Relaxed structures: Au(111) on TeO2(101) (paratellurite structure)

The metal film is strained to fit the substrate, and the learned potential PET-MAD placed it. DFT then relaxed the substrate's upper half and the film's two nearest planes, with the rest of the film rigid.

The strained film alone (24 Au atoms), relaxed in r2SCAN+rVV10:
24
Lattice="0 4.7876 0 -9.0077 0 0 0 0 31.7585" pbc="T T F"
Au -7.991 0.885 18.94
Au -4.994 0.883 18.939
Au -1.983 0.885 18.94
Au -6.492 3.279 18.941
Au -3.489 3.276 18.94
Au -0.488 3.276 18.939
Au -6.487 0.181 21.347
Au -3.483 0.182 21.34
Au -0.481 0.18 21.342
Au -7.989 2.574 21.346
Au -4.985 2.576 21.343
Au -1.983 2.573 21.344
Au -6.483 1.846 23.717
Au -3.48 1.846 23.717
Au -0.478 1.846 23.717
Au -7.984 4.24 23.717
Au -4.981 4.24 23.717
Au -1.979 4.24 23.717
Au -7.984 1.048 26.084
Au -4.981 1.048 26.084
Au -1.979 1.048 26.084
Au -6.483 3.442 26.084
Au -3.48 3.442 26.084
Au -0.478 3.442 26.084

The substrate's slab alone (24 O and 12 Te atoms), relaxed in r2SCAN+rVV10:
36
Lattice="0 4.7876 0 -9.0077 0 0 0 0 31.7585" pbc="T T F"
O -5.053 0.873 5.5
Te -6.805 0.039 5.586
O -8.861 4.063 5.708
O -2.329 0.701 5.995
Te -3.59 2.063 6.303
O -7.541 1.398 6.652
O -6.134 3.712 7.035
Te -0.887 4.584 7.188
O -2.133 3.184 7.422
O -4.24 1.671 8.042
Te -6.954 2.504 8.329
O -8.699 3.139 8.345
Te -3.885 0.102 9.475
O -2.103 0.656 9.65
O -6.538 4.107 9.624
O -8.51 1.106 10.205
Te -0.969 2.279 10.493
O -4.771 1.241 10.691
O -3.421 3.659 11.153
Te -7.202 4.657 11.334
O -8.684 3.5 11.61
O -1.656 1.711 12.178
O -6.091 3.039 12.158
Te -4.302 2.49 12.337
Te -1.244 0.112 13.474
O -8.506 0.743 13.464
O -3.966 4.048 13.781
O -6.07 0.782 14.394
Te -7.313 2.184 14.626
O -2.067 1.319 14.766
O -0.668 3.788 15.152
Te -4.614 4.447 15.517
O -5.88 3.089 15.828
O -8.351 1.665 16.1
Te -1.4 2.429 16.22
O -3.154 3.258 16.319

The strained film alone (24 Au atoms), relaxed in r2SCAN+rVV10:
24
Lattice="0 4.7876 0 -9.0077 0 0 0 0 31.7585" pbc="T T F"
Au -7.88 0.855 18.53
Au -4.878 0.855 18.53
Au -1.875 0.855 18.53
Au -6.379 3.249 18.53
Au -3.376 3.249 18.53
Au -0.374 3.249 18.53
Au -6.381 0.114 20.939
Au -3.378 0.114 20.939
Au -0.376 0.114 20.939
Au -7.882 2.508 20.939
Au -4.88 2.508 20.939
Au -1.877 2.508 20.939
Au -6.379 1.739 23.308
Au -3.376 1.739 23.308
Au -0.374 1.739 23.308
Au -7.88 4.133 23.308
Au -4.877 4.133 23.308
Au -1.875 4.133 23.308
Au -7.88 0.941 25.676
Au -4.877 0.941 25.676
Au -1.875 0.941 25.676
Au -6.379 3.335 25.676
Au -3.376 3.335 25.676
Au -0.374 3.335 25.676
